Relaxed structures from a DFT study of interstitial Al at the Si core of the basal 90° Shockley partial in SiC (P63mc)

They can include metastable forms and reference structures, such as a clean host or a free molecule. Learned potentials proposed many of the starting structures, and made any amorphous part.

The host after the guest has left (448 C and 448 Si atoms, net moment 2 μB), relaxed in r2SCAN:
896
Lattice="19.5527 -20.1928 -1.5565 17.7566 20.1928 1.5522 0 0 12.3107" pbc="T T T"
Si 8.972 -2.388 -0.183
C 8.889 -5.509 -0.062
C 30.297 -5.318 -0.056
C 32.248 -2.8 -0.052
Si 30.493 -2.12 -0.071
C 17.591 -17.964 -0.014
Si 19.381 -17.338 -0.01
C 19.46 -15.446 -0.012
Si 15.943 -14.796 -0.013
Si 21.248 -14.817 -0.013
C 15.971 -12.906 -0.013
C 21.287 -12.915 -0.015
Si 14.208 -12.276 -0.012
Si 19.515 -12.282 -0.013
Si 24.855 -12.301 -0.023
C 14.205 -10.405 -0.012
C 19.522 -10.392 -0.012
C 24.868 -10.388 -0.019
Si 12.429 -9.796 -0.014
Si 17.743 -9.762 -0.011
Si 28.436 -9.758 -0.025
Si 23.084 -9.746 -0.016
C 12.41 -7.922 -0.018
C 17.719 -7.871 -0.009
C 23.076 -7.839 -0.012
C 28.451 -7.828 -0.025
Si 8.883 -7.358 -0.034
Si 14.169 -7.285 -0.011
Si 19.489 -7.235 -0.008
Si 24.857 -7.193 -0.016
Si 30.251 -7.224 -0.039
C 14.125 -5.408 -0.006
C 19.43 -5.347 -0.004
C 24.83 -5.292 -0.01
Si 10.643 -4.89 -0.018
Si 5.414 -4.815 -0.022
Si 15.868 -4.748 -0.003
Si 21.196 -4.693 0.001
Si 26.623 -4.661 -0.029
Si 32.118 -4.703 -0.033
C 10.649 -3.059 -0.007
C 5.497 -2.928 -0.019
C 15.761 -2.858 0.008
C 21.054 -2.801 0.002
C 26.603 -2.761 -0.015
Si 13.979 -2.255 0.008
Si 3.799 -2.238 0.009
Si 19.243 -2.195 0.004
Si 24.657 -2.114 0.034
C 13.769 -0.367 0.033
C 19.019 -0.31 0.012
C 36.026 -0.302 -0.008
C 24.271 -0.25 0.002
C 4.061 -0.344 0.07
Si 5.936 0.245 0.121
Si 11.98 0.229 0.073
C 28.274 -0.447 1.11
Si 9.4 0.205 1.202
Si 27.944 -2.317 1.29
C 8.073 -3.031 1.364
C 23.658 -2.812 1.395
C 8.962 2.097 1.413
C 20.24 -17.977 1.532
C 22.123 -15.461 1.527
C 16.808 -15.434 1.525
Si 18.588 -14.806 1.525
Si 23.923 -14.844 1.519
C 13.326 -12.89 1.526
C 18.625 -12.91 1.525
C 23.956 -12.931 1.518
Si 16.858 -12.28 1.525
Si 22.181 -12.285 1.523
C 11.548 -10.42 1.525
C 16.86 -10.398 1.526
C 22.194 -10.384 1.526
C 27.542 -10.4 1.514
Si 9.772 -9.816 1.523
Si 15.084 -9.777 1.527
Si 20.41 -9.754 1.527
Si 25.764 -9.738 1.52
C 9.764 -7.951 1.511
C 15.061 -7.895 1.527
C 20.391 -7.858 1.53
C 25.771 -7.811 1.523
Si 11.528 -7.329 1.526
Si 16.822 -7.255 1.53
Si 22.167 -7.212 1.529
Si 27.559 -7.17 1.519
C 6.26 -5.46 1.515
C 11.506 -5.468 1.53
C 16.765 -5.371 1.535
C 22.111 -5.328 1.536
C 27.586 -5.239 1.509
Si 8.031 -4.88 1.458
Si 13.238 -4.789 1.532
Si 18.519 -4.721 1.537
Si 29.46 -4.71 1.507
Si 23.882 -4.641 1.534
C 2.9 -2.872 1.539
C 13.16 -2.898 1.546
C 18.393 -2.829 1.544
C 29.678 -2.847 1.468
Si 6.376 -2.359 1.526
Si 11.391 -2.312 1.528
Si 16.595 -2.215 1.549
Si 33.159 -2.18 1.517
C 1.355 -0.315 1.549
C 33.397 -0.285 1.514
Si 35.189 0.336 1.531
Si 29.95 0.368 1.484
C 3.358 2.197 1.549
C 30.079 2.276 1.541
Si 5.185 2.801 1.542
Si 10.746 2.759 1.516
Si 31.865 2.888 1.536
C 5.25 4.702 1.533
C 10.683 4.662 1.53
C 16.058 4.715 1.547
C 21.383 4.756 1.55
C 31.923 4.774 1.539
Si 7.057 5.314 1.506
Si 12.464 5.317 1.54
Si 17.829 5.357 1.549
Si 28.421 5.436 1.55
C 7.078 7.236 1.522
C 12.442 7.228 1.539
C 17.794 7.252 1.546
C 23.117 7.27 1.55
C 28.422 7.303 1.543
Si 10.654 7.856 1.533
Si 16.011 7.87 1.543
Si 21.34 7.882 1.547
Si 26.65 7.902 1.548
C 10.661 9.774 1.533
C 16.009 9.764 1.541
C 21.331 9.761 1.543
C 26.644 9.764 1.538
Si 14.233 10.4 1.538
Si 19.561 10.393 1.543
Si 24.869 10.375 1.541
C 24.868 12.243 1.535
C 14.26 12.307 1.537
C 19.578 12.284 1.542
Si 16.049 12.927 1.54
Si 21.353 12.895 1.541
C 16.111 14.822 1.541
C 21.396 14.778 1.541
Si 17.906 15.448 1.545
Si 16.281 17.993 1.545
Si 21.918 -2.152 1.558
C 11.146 -0.422 1.594
C 16.368 -0.33 1.567
C 21.643 -0.275 1.554
Si 3.16 0.305 1.566
Si 14.553 0.285 1.589
Si 19.857 0.334 1.551
Si 24.904 0.412 1.613
C 14.368 2.179 1.554
C 19.7 2.227 1.552
C 24.941 2.296 1.564
Si 16.138 2.823 1.552
Si 21.444 2.873 1.558
Si 26.686 2.873 1.589
C 26.676 4.767 1.561
Si 23.141 5.388 1.559
C 18.024 17.345 1.551
C 6.746 -0.523 1.757
Si 26.766 -0.632 2.268
C 8.276 -0.528 2.472
C 26.954 -2.502 2.908
Si 8.808 -2.359 2.907
Si 8.883 -7.346 3.045
C 8.879 -5.485 3.02
Si 26.644 -4.48 3.003
C 30.785 -0.257 3.012
Si 32.561 0.357 3.044
Si 7.94 2.722 2.971
C 7.953 4.646 3.024
C 17.58 -17.964 3.062
Si 19.373 -17.338 3.066
C 19.456 -15.445 3.064
Si 15.951 -14.784 3.065
Si 21.245 -14.816 3.063
C 15.977 -12.9 3.065
C 21.284 -12.915 3.061
Si 14.208 -12.28 3.066
Si 19.513 -12.283 3.064
Si 24.857 -12.3 3.053
C 14.206 -10.409 3.066
C 19.521 -10.392 3.065
C 24.871 -10.386 3.057
Si 12.431 -9.8 3.063
Si 17.742 -9.764 3.066
Si 28.435 -9.751 3.054
Si 23.092 -9.736 3.062
C 12.416 -7.932 3.059
C 17.717 -7.873 3.069
C 23.089 -7.82 3.064
C 28.451 -7.819 3.057
Si 14.171 -7.286 3.064
Si 19.487 -7.234 3.069
Si 30.25 -7.215 3.069
Si 24.874 -7.149 3.059
C 14.128 -5.409 3.067
C 19.426 -5.347 3.074
C 30.292 -5.306 3.081
C 24.857 -5.207 3.055
Si 5.415 -4.821 3.064
Si 10.617 -4.835 3.05
Si 15.868 -4.746 3.074
Si 21.193 -4.695 3.074
Si 32.114 -4.703 3.065
C 5.502 -2.942 3.072
C 10.572 -2.94 3.058
C 15.757 -2.853 3.085
C 21.053 -2.804 3.085
C 32.227 -2.804 3.073
Si 3.793 -2.248 3.079
Si 13.97 -2.248 3.09
Si 19.244 -2.193 3.086
Si 30.462 -2.134 3.068
C 13.683 -0.366 3.145
C 3.977 -0.349 3.109
C 19.013 -0.307 3.089
C 36.022 -0.302 3.078
Si 5.769 0.242 3.145
Si 0.519 0.323 3.094
Si 17.221 0.313 3.095
Si 22.424 0.379 3.127
C 6.069 2.134 3.066
C 11.652 2.121 3.087
C 17.05 2.208 3.09
C 32.71 2.25 3.072
C 22.304 2.276 3.101
Si 2.494 2.835 3.091
Si 13.442 2.784 3.093
Si 18.804 2.847 3.09
Si 24.059 2.881 3.118
Si 34.491 2.87 3.073
Si 29.285 2.982 3.093
C 13.37 4.683 3.082
C 18.729 4.735 3.088
C 24.027 4.769 3.1
C 29.304 4.834 3.082
Si 9.756 5.283 3.063
Si 15.15 5.336 3.086
Si 20.49 5.376 3.09
Si 25.781 5.405 3.095
Si 31.072 5.43 3.08
C 9.757 7.212 3.071
C 15.12 7.24 3.083
C 20.459 7.264 3.086
C 25.771 7.282 3.084
Si 7.978 7.87 3.064
Si 13.332 7.86 3.08
Si 18.68 7.878 3.084
Si 23.995 7.889 3.085
Si 29.309 7.909 3.081
C 13.335 9.766 3.078
C 18.674 9.765 3.082
C 23.986 9.759 3.08
Si 11.558 10.417 3.074
Si 16.901 10.398 3.08
Si 22.214 10.384 3.082
C 11.579 12.339 3.073
C 16.926 12.296 3.079
C 22.221 12.265 3.079
Si 13.378 12.946 3.075
Si 18.707 12.916 3.081
Si 23.993 12.863 3.073
C 13.432 14.847 3.074
C 18.764 14.806 3.083
Si 20.548 15.426 3.082
Si 15.243 15.463 3.08
C 15.361 17.362 3.083
Si 18.926 17.98 3.092
C 24.142 -0.145 3.158
Si 11.81 0.22 3.189
C 27.543 2.364 3.181
Si 27.798 0.611 3.779
Si 8.339 0.214 4.293
C 8.059 -3.01 4.497
Si 29.982 0.512 4.505
C 8.792 2.083 4.502
C 20.235 -17.976 4.604
Si 22.042 -17.355 4.608
C 22.122 -15.459 4.6
C 16.808 -15.435 4.604
Si 18.588 -14.806 4.604
Si 23.922 -14.842 4.593
C 13.322 -12.896 4.605
C 18.624 -12.911 4.603
C 23.955 -12.93 4.592
Si 16.858 -12.28 4.605
Si 22.181 -12.284 4.597
C 11.549 -10.417 4.602
C 16.859 -10.398 4.605
C 22.194 -10.383 4.598
C 27.539 -10.399 4.588
Si 9.772 -9.816 4.597
Si 15.084 -9.776 4.604
Si 20.41 -9.753 4.603
Si 25.763 -9.734 4.593
C 9.764 -7.952 4.583
C 15.059 -7.893 4.605
C 20.393 -7.855 4.605
C 25.767 -7.804 4.594
Si 11.527 -7.327 4.589
Si 16.821 -7.254 4.607
Si 22.17 -7.206 4.603
Si 27.546 -7.144 4.581
C 6.261 -5.466 4.596
C 11.505 -5.463 4.583
C 16.764 -5.37 4.612
C 22.119 -5.319 4.604
C 27.54 -5.184 4.573
Si 8.023 -4.872 4.556
Si 13.244 -4.8 4.606
Si 18.518 -4.721 4.614
Si 23.893 -4.619 4.594
Si 29.359 -4.595 4.596
C 2.902 -2.866 4.62
C 13.175 -2.92 4.618
C 18.39 -2.829 4.624
C 29.414 -2.628 4.619
Si 11.41 -2.365 4.628
Si 6.38 -2.3 4.608
Si 16.596 -2.215 4.625
Si 33.159 -2.179 4.606
Si 21.911 -2.149 4.621
C 1.369 -0.316 4.642
C 16.38 -0.329 4.633
C 21.59 -0.279 4.647
C 33.366 -0.283 4.6
Si 14.578 0.288 4.646
Si 19.828 0.334 4.64
Si 35.169 0.338 4.612
C 3.372 2.192 4.633
C 14.383 2.182 4.628
C 19.688 2.229 4.634
C 30.143 2.368 4.623
Si 10.677 2.687 4.6
Si 5.205 2.787 4.626
Si 16.145 2.827 4.628
Si 21.431 2.879 4.634
Si 31.895 2.929 4.616
C 10.65 4.623 4.609
C 5.257 4.693 4.613
C 16.063 4.717 4.624
C 21.378 4.762 4.633
C 31.941 4.8 4.617
Si 7.064 5.301 4.585
Si 12.447 5.298 4.617
Si 17.831 5.359 4.627
Si 23.134 5.405 4.627
Si 28.423 5.437 4.629
C 7.08 7.229 4.599
C 12.434 7.218 4.616
C 17.796 7.254 4.624
C 23.114 7.282 4.623
C 28.426 7.304 4.622
Si 10.652 7.858 4.61
Si 16.012 7.87 4.621
Si 21.338 7.886 4.624
Si 26.649 7.9 4.621
C 10.66 9.777 4.611
C 16.01 9.765 4.619
C 21.329 9.764 4.621
C 26.643 9.762 4.613
Si 14.234 10.403 4.616
Si 19.559 10.394 4.621
Si 24.869 10.377 4.617
C 24.868 12.248 4.611
C 14.26 12.31 4.615
C 19.576 12.285 4.62
Si 16.049 12.928 4.618
Si 21.351 12.895 4.619
C 16.11 14.823 4.62
C 21.395 14.776 4.619
Si 17.906 15.45 4.622
C 18.023 17.348 4.63
Si 16.277 17.994 4.627
Si 27.462 -2.027 4.659
C 6.594 -0.402 4.686
Si 3.188 0.3 4.667
Si 25.007 0.349 4.669
C 24.942 2.282 4.667
Si 26.643 2.974 4.693
C 26.657 4.829 4.653
C 23.665 -2.789 4.77
C 11.016 -0.535 4.838
C 26.797 -0.238 5.029
C 9.477 -0.556 5.514
Si 8.973 -2.388 5.972
C 17.586 -17.964 6.14
Si 19.378 -17.339 6.144
C 19.459 -15.446 6.142
Si 15.943 -14.794 6.142
Si 21.248 -14.817 6.141
C 15.971 -12.906 6.143
C 21.286 -12.915 6.138
Si 14.206 -12.277 6.142
Si 19.515 -12.282 6.141
Si 24.855 -12.299 6.129
C 14.204 -10.405 6.142
C 19.522 -10.392 6.142
C 24.868 -10.386 6.131
Si 12.428 -9.794 6.141
Si 17.743 -9.762 6.143
Si 28.434 -9.75 6.124
Si 23.085 -9.743 6.138
C 12.409 -7.921 6.137
C 17.718 -7.872 6.145
C 23.077 -7.834 6.141
C 28.446 -7.815 6.119
Si 8.883 -7.358 6.12
Si 14.169 -7.284 6.144
Si 19.488 -7.234 6.145
Si 24.858 -7.18 6.136
Si 30.244 -7.206 6.124
C 8.89 -5.509 6.093
C 14.125 -5.408 6.149
C 24.83 -5.275 6.138
C 30.278 -5.291 6.119
Si 10.643 -4.89 6.137
Si 5.415 -4.815 6.133
Si 21.194 -4.693 6.145
Si 32.102 -4.695 6.134
Si 26.619 -4.615 6.15
C 10.649 -3.059 6.148
C 5.497 -2.928 6.135
C 32.205 -2.791 6.138
Si 30.428 -2.122 6.129
C 36.012 -0.302 6.15
C 30.683 -0.228 6.094
Si 32.519 0.369 6.126
C 11.679 2.122 6.144
Si 7.951 2.726 6.089
C 7.956 4.649 6.123
Si 9.757 5.287 6.143
C 9.757 7.215 6.148
Si 7.978 7.871 6.14
C 19.428 -5.348 6.151
Si 15.868 -4.748 6.153
C 15.761 -2.857 6.165
C 21.039 -2.803 6.166
C 26.573 -2.7 6.193
Si 13.979 -2.254 6.164
Si 3.8 -2.238 6.164
Si 19.234 -2.193 6.168
Si 24.621 -2.093 6.176
C 13.77 -0.366 6.189
C 4.062 -0.344 6.225
C 18.997 -0.309 6.182
C 24.182 -0.24 6.2
Si 11.981 0.229 6.229
Si 0.506 0.325 6.166
Si 17.204 0.313 6.183
Si 22.431 0.359 6.17
C 6.1 2.143 6.181
C 17.045 2.208 6.173
C 22.319 2.257 6.17
C 32.709 2.254 6.153
C 27.499 2.352 6.249
Si 13.454 2.796 6.157
Si 18.801 2.846 6.173
Si 24.04 2.939 6.17
Si 29.26 2.939 6.177
Si 34.491 2.869 6.155
C 13.375 4.69 6.158
C 18.728 4.735 6.169
C 24.015 4.807 6.167
C 29.291 4.81 6.167
Si 15.153 5.34 6.161
Si 20.489 5.378 6.171
Si 25.769 5.446 6.178
Si 31.063 5.42 6.157
C 15.122 7.241 6.159
C 20.459 7.266 6.166
C 25.766 7.308 6.166
Si 13.333 7.859 6.154
Si 18.68 7.879 6.163
Si 23.989 7.899 6.163
Si 29.31 7.915 6.158
C 13.337 9.764 6.153
C 18.673 9.766 6.16
C 23.983 9.765 6.157
Si 11.56 10.412 6.152
Si 16.901 10.398 6.158
Si 22.212 10.387 6.159
C 11.587 12.326 6.154
C 16.925 12.297 6.157
C 22.22 12.267 6.157
Si 13.38 12.944 6.156
Si 18.707 12.917 6.159
Si 23.994 12.861 6.152
C 13.438 14.844 6.159
C 18.764 14.808 6.161
Si 20.549 15.429 6.161
Si 15.243 15.464 6.16
C 15.36 17.363 6.165
Si 18.927 17.98 6.173
Si 5.936 0.245 6.277
Si 27.104 0.554 6.646
Si 9.4 0.204 7.357
C 8.073 -3.031 7.519
Si 8.032 -4.88 7.613
C 8.962 2.097 7.568
C 20.241 -17.977 7.685
C 22.124 -15.461 7.681
C 16.811 -15.432 7.68
Si 18.59 -14.804 7.68
Si 23.923 -14.844 7.673
C 13.325 -12.887 7.682
C 18.626 -12.909 7.68
C 23.956 -12.932 7.671
Si 16.859 -12.279 7.68
Si 22.181 -12.287 7.676
C 11.548 -10.415 7.682
C 16.86 -10.397 7.681
C 22.192 -10.387 7.677
C 27.542 -10.402 7.665
Si 9.771 -9.813 7.68
Si 15.084 -9.777 7.681
Si 20.41 -9.755 7.681
Si 25.761 -9.746 7.671
C 9.764 -7.949 7.667
C 15.06 -7.895 7.682
C 20.39 -7.856 7.684
C 25.765 -7.825 7.673
Si 11.528 -7.329 7.682
Si 16.822 -7.255 7.685
Si 22.166 -7.215 7.681
Si 27.554 -7.188 7.668
C 6.26 -5.46 7.67
C 11.506 -5.468 7.686
C 16.766 -5.371 7.691
C 22.114 -5.322 7.685
C 27.567 -5.275 7.667
Si 13.238 -4.789 7.687
Si 18.52 -4.723 7.692
Si 23.889 -4.667 7.678
Si 29.397 -4.667 7.669
C 2.902 -2.872 7.694
C 13.159 -2.898 7.701
C 18.389 -2.831 7.707
C 23.76 -2.776 7.708
C 29.476 -2.767 7.673
Si 6.377 -2.359 7.681
Si 11.39 -2.312 7.683
Si 16.592 -2.216 7.709
Si 21.911 -2.17 7.697
Si 33.142 -2.178 7.679
Si 27.668 -2.129 7.706
C 11.146 -0.422 7.75
C 1.356 -0.315 7.701
C 16.364 -0.33 7.731
C 21.636 -0.288 7.717
C 33.355 -0.281 7.67
Si 3.161 0.305 7.719
Si 14.551 0.285 7.748
Si 19.85 0.33 7.715
Si 35.169 0.338 7.684
Si 29.951 0.398 7.672
Si 25.008 0.554 7.653
C 3.358 2.197 7.703
C 14.367 2.179 7.711
C 19.702 2.226 7.711
C 30.094 2.284 7.706
C 24.885 2.412 7.731
Si 5.185 2.801 7.697
Si 10.746 2.759 7.671
Si 16.138 2.824 7.71
Si 21.445 2.87 7.711
Si 31.869 2.895 7.694
Si 26.635 3.016 7.748
C 5.25 4.703 7.687
C 10.683 4.662 7.685
C 16.058 4.715 7.704
C 21.383 4.754 7.711
C 31.924 4.777 7.696
C 26.656 4.859 7.73
Si 7.057 5.314 7.66
Si 12.464 5.318 7.695
Si 17.829 5.358 7.706
Si 23.133 5.408 7.713
Si 28.423 5.456 7.701
C 7.078 7.236 7.676
C 12.441 7.229 7.694
C 17.795 7.253 7.702
C 23.114 7.284 7.706
C 28.425 7.317 7.697
Si 10.653 7.857 7.689
Si 16.011 7.87 7.699
Si 21.337 7.888 7.704
Si 26.648 7.912 7.703
C 10.658 9.776 7.689
C 16.01 9.765 7.697
C 21.329 9.765 7.699
C 26.643 9.771 7.694
Si 14.233 10.4 7.694
Si 19.56 10.395 7.698
Si 24.866 10.378 7.696
C 24.867 12.245 7.69
C 14.261 12.307 7.694
C 19.577 12.286 7.697
Si 16.05 12.928 7.697
Si 21.352 12.897 7.696
C 16.11 14.823 7.699
C 21.397 14.779 7.696
Si 17.905 15.449 7.701
C 18.02 17.347 7.708
Si 16.274 17.994 7.704
C 6.747 -0.523 7.912
C 28.208 -0.268 7.858
C 8.276 -0.528 8.628
Si 8.808 -2.359 9.062
Si 7.94 2.722 9.126
C 17.588 -17.962 9.217
Si 19.378 -17.336 9.221
C 19.458 -15.444 9.22
Si 15.957 -14.779 9.22
Si 21.247 -14.816 9.218
C 15.979 -12.897 9.221
C 21.285 -12.915 9.216
Si 14.21 -12.277 9.222
Si 19.514 -12.282 9.219
Si 24.856 -12.304 9.208
C 14.206 -10.407 9.221
C 19.521 -10.392 9.22
C 24.868 -10.393 9.211
Si 12.431 -9.799 9.22
Si 17.742 -9.764 9.221
Si 28.437 -9.762 9.207
Si 23.085 -9.748 9.217
C 12.416 -7.932 9.216
C 17.718 -7.872 9.224
C 23.075 -7.839 9.22
C 28.452 -7.837 9.207
Si 8.883 -7.345 9.202
Si 14.171 -7.286 9.22
Si 19.488 -7.236 9.224
Si 24.858 -7.196 9.215
Si 30.245 -7.214 9.214
C 8.879 -5.484 9.176
C 14.127 -5.409 9.222
C 19.43 -5.348 9.23
C 24.829 -5.29 9.214
C 30.28 -5.296 9.219
Si 5.415 -4.82 9.219
Si 10.617 -4.835 9.206
Si 15.867 -4.747 9.23
Si 21.196 -4.701 9.229
Si 32.104 -4.699 9.216
Si 26.62 -4.642 9.188
C 5.502 -2.942 9.227
C 10.572 -2.94 9.213
C 15.754 -2.854 9.242
C 21.067 -2.81 9.244
C 32.2 -2.796 9.223
C 26.566 -2.715 9.161
Si 3.794 -2.247 9.234
Si 13.967 -2.249 9.246
Si 19.247 -2.197 9.244
Si 24.653 -2.113 9.202
Si 30.42 -2.122 9.217
C 36.024 -0.302 9.223
C 24.312 -0.233 9.207
C 30.766 -0.234 9.214
Si 0.521 0.324 9.243
Si 22.493 0.359 9.232
Si 32.558 0.368 9.224
C 6.069 2.134 9.22
C 11.652 2.121 9.243
C 17.054 2.207 9.248
C 32.718 2.257 9.229
Si 2.495 2.836 9.245
Si 13.441 2.784 9.249
Si 18.809 2.845 9.248
Si 34.497 2.873 9.23
Si 29.292 2.991 9.237
C 7.952 4.646 9.179
C 13.37 4.683 9.237
C 18.731 4.733 9.246
C 29.299 4.84 9.235
Si 9.756 5.282 9.218
Si 15.149 5.337 9.241
Si 20.492 5.375 9.249
Si 31.073 5.434 9.235
C 9.757 7.211 9.226
C 15.119 7.24 9.238
C 20.46 7.263 9.244
C 25.766 7.311 9.247
Si 7.978 7.869 9.217
Si 13.332 7.86 9.235
Si 18.681 7.878 9.241
Si 23.988 7.901 9.246
Si 29.31 7.916 9.236
C 13.335 9.766 9.232
C 18.674 9.765 9.237
C 23.983 9.766 9.237
Si 11.557 10.417 9.227
Si 16.902 10.398 9.235
Si 22.212 10.389 9.237
C 11.578 12.341 9.226
C 16.927 12.296 9.234
C 22.22 12.268 9.235
Si 13.376 12.947 9.23
Si 18.707 12.916 9.236
Si 23.993 12.865 9.229
C 13.429 14.848 9.231
C 18.765 14.806 9.237
Si 20.549 15.426 9.237
Si 15.239 15.465 9.236
C 15.351 17.366 9.241
Si 18.928 17.98 9.245
C 13.68 -0.366 9.303
C 3.978 -0.348 9.263
C 19.02 -0.312 9.253
Si 5.769 0.242 9.3
Si 11.808 0.219 9.346
Si 17.224 0.312 9.256
C 22.33 2.252 9.255
C 27.529 2.371 9.278
Si 24.042 2.943 9.272
C 24.018 4.809 9.267
Si 25.769 5.451 9.263
Si 27.723 0.553 9.423
Si 8.338 0.214 10.449
Si 23.922 -14.842 10.749
C 23.956 -12.931 10.748
C 27.542 -10.406 10.745
C 9.765 -7.952 10.74
Si 11.527 -7.327 10.746
Si 27.553 -7.191 10.743
C 11.504 -5.463 10.739
C 27.551 -5.266 10.735
Si 8.023 -4.871 10.712
Si 29.357 -4.625 10.742
C 8.059 -3.01 10.652
C 29.369 -2.638 10.743
Si 33.179 -2.177 10.742
Si 27.377 -2.116 10.73
C 26.778 -0.29 10.719
C 33.402 -0.282 10.747
Si 30.003 0.546 10.745
C 8.792 2.083 10.658
Si 7.064 5.3 10.74
C 20.239 -17.975 10.76
Si 22.044 -17.354 10.764
C 22.123 -15.459 10.756
C 16.812 -15.431 10.759
Si 18.591 -14.804 10.76
C 13.325 -12.89 10.761
C 18.626 -12.909 10.759
Si 16.859 -12.279 10.761
Si 22.181 -12.288 10.754
C 11.549 -10.419 10.76
C 16.86 -10.397 10.761
C 22.192 -10.389 10.756
Si 9.772 -9.816 10.755
Si 15.084 -9.775 10.76
Si 20.41 -9.754 10.759
Si 25.762 -9.749 10.75
C 15.06 -7.893 10.76
C 20.392 -7.854 10.763
C 25.765 -7.828 10.753
Si 16.822 -7.255 10.763
Si 22.17 -7.213 10.762
C 6.261 -5.466 10.752
C 16.765 -5.371 10.768
C 22.123 -5.316 10.767
Si 13.244 -4.8 10.761
Si 18.52 -4.723 10.771
Si 23.905 -4.663 10.762
C 2.904 -2.866 10.774
C 13.173 -2.921 10.773
C 18.391 -2.833 10.777
C 23.815 -2.76 10.762
Si 11.409 -2.365 10.784
Si 6.38 -2.299 10.763
Si 16.595 -2.217 10.78
Si 21.936 -2.172 10.782
C 6.594 -0.402 10.842
C 1.371 -0.315 10.793
C 16.381 -0.331 10.789
C 21.673 -0.29 10.776
Si 3.188 0.301 10.82
Si 14.578 0.287 10.802
Si 19.867 0.329 10.785
Si 35.189 0.339 10.761
Si 25.055 0.399 10.775
C 3.372 2.192 10.787
C 14.384 2.181 10.783
C 19.705 2.223 10.789
C 24.951 2.29 10.789
C 30.158 2.394 10.77
Si 10.676 2.687 10.755
Si 5.205 2.787 10.781
Si 16.147 2.826 10.784
Si 21.448 2.866 10.794
Si 31.911 2.94 10.769
Si 26.657 2.979 10.806
C 10.65 4.622 10.764
C 5.257 4.693 10.768
C 16.062 4.716 10.779
C 21.384 4.751 10.789
C 26.661 4.829 10.794
C 31.946 4.809 10.773
Si 12.447 5.297 10.772
Si 17.831 5.358 10.782
Si 23.133 5.409 10.799
Si 28.424 5.447 10.781
C 7.081 7.228 10.754
C 12.434 7.216 10.771
C 17.796 7.253 10.779
C 23.113 7.284 10.788
C 28.425 7.31 10.776
Si 10.652 7.854 10.765
Si 16.012 7.87 10.776
Si 21.337 7.888 10.783
Si 26.649 7.906 10.785
C 10.661 9.77 10.764
C 16.01 9.765 10.773
C 21.329 9.765 10.777
C 26.643 9.766 10.773
Si 14.234 10.401 10.77
Si 19.56 10.395 10.776
Si 24.868 10.379 10.774
C 24.868 12.249 10.768
C 14.262 12.307 10.767
C 19.577 12.285 10.775
Si 16.051 12.927 10.771
Si 21.352 12.895 10.775
C 16.113 14.822 10.771
C 21.396 14.777 10.775
Si 17.908 15.449 10.776
C 18.027 17.348 10.781
Si 16.283 17.994 10.776
C 11.015 -0.535 10.994
C 9.476 -0.556 11.67
Si 27.781 0.508 12
Si 7.951 2.726 12.245
C 30.802 -0.227 12.257
Si 0.513 0.325 12.32
Si 17.215 0.312 12.331
Si 22.475 0.353 12.325
Si 32.58 0.37 12.281
C 6.099 2.143 12.337
C 11.679 2.122 12.298
C 17.049 2.206 12.325
C 22.341 2.248 12.331
C 27.546 2.315 12.307
C 32.721 2.259 12.306
Si 13.454 2.795 12.312
Si 18.806 2.844 12.326
Si 24.073 2.902 12.334
Si 34.499 2.874 12.311
Si 29.291 2.978 12.316
C 7.956 4.649 12.278
C 13.375 4.689 12.313
C 18.729 4.732 12.322
C 24.029 4.777 12.33
C 29.299 4.83 12.319
Si 9.757 5.286 12.298
Si 15.153 5.339 12.315
Si 20.49 5.375 12.324
Si 25.783 5.414 12.343
Si 31.072 5.429 12.313
C 9.759 7.213 12.303
C 15.122 7.24 12.314
C 20.458 7.263 12.32
C 25.771 7.287 12.325
Si 7.979 7.867 12.296
Si 13.334 7.858 12.309
Si 18.68 7.878 12.318
Si 23.994 7.892 12.324
Si 29.309 7.911 12.316
C 13.338 9.762 12.307
C 18.674 9.765 12.315
C 23.986 9.76 12.315
Si 11.561 10.408 12.303
Si 16.901 10.398 12.313
Si 22.214 10.384 12.315
C 11.588 12.321 12.299
C 16.926 12.296 12.312
C 22.221 12.265 12.312
Si 13.382 12.941 12.305
Si 18.707 12.916 12.314
Si 23.994 12.861 12.308
C 13.442 14.84 12.302
C 18.765 14.807 12.315
Si 20.549 15.428 12.316
Si 15.248 15.462 12.309
C 15.374 17.36 12.309
Si 18.93 17.98 12.326
